Relaxed crystal structures

CuInSe2 (I-42d), relaxed in PBE:
{"group": "I-42d", "cell": {"a": 5.87, "c": 11.806}, "sites": [["Cu", "4a", 0, 0, 0], ["In", "4b", 0, 0, 0.5], ["Se", "8d", 0.2184, 0.25, 0.125]]}

NaTlTe2 (I-42d), relaxed in PBE:
{"group": "I-42d", "cell": {"a": 7.235, "c": 12.7}, "sites": [["Na", "4a", 0, 0, 0], ["Tl", "4b", 0, 0, 0.5], ["Te", "8d", 0.2751, 0.25, 0.125]]}

KNbAs2 (I-42d), relaxed in PBE:
{"group": "I-42d", "cell": {"a": 7.127, "c": 11.071}, "sites": [["K", "4a", 0, 0, 0], ["Nb", "4b", 0, 0, 0.5], ["As", "8d", 0.3628, 0.25, 0.125]]}

CuAlSe2 (I-42d), relaxed in PBE:
{"group": "I-42d", "cell": {"a": 5.647, "c": 11.155}, "sites": [["Cu", "4a", 0, 0, 0], ["Al", "4b", 0, 0, 0.5], ["Se", "8d", 0.2516, 0.25, 0.125]]}

AuAlSe2 (I-42d), relaxed in PBE:
{"group": "I-42d", "cell": {"a": 5.942, "c": 11.301}, "sites": [["Au", "4a", 0, 0, 0], ["Al", "4b", 0, 0, 0.5], ["Se", "8d", 0.2788, 0.25, 0.125]]}

CaSnAs2 (I-42d), relaxed in PBE:
{"group": "I-42d", "cell": {"a": 7.009, "c": 10.087}, "sites": [["Ca", "4a", 0, 0, 0], ["Sn", "4b", 0, 0, 0.5], ["As", "8d", 0.2864, 0.25, 0.125]]}

NaInPo2 (I-42d), relaxed in PBE:
{"group": "I-42d", "cell": {"a": 7.443, "c": 12.488}, "sites": [["Na", "4a", 0, 0, 0], ["In", "4b", 0, 0, 0.5], ["Po", "8d", 0.2806, 0.25, 0.125]]}

CuInS2 (I-42d), relaxed in PBE:
{"group": "I-42d", "cell": {"a": 5.577, "c": 11.232}, "sites": [["Cu", "4a", 0, 0, 0], ["In", "4b", 0, 0, 0.5], ["S", "8d", 0.2199, 0.25, 0.125]]}
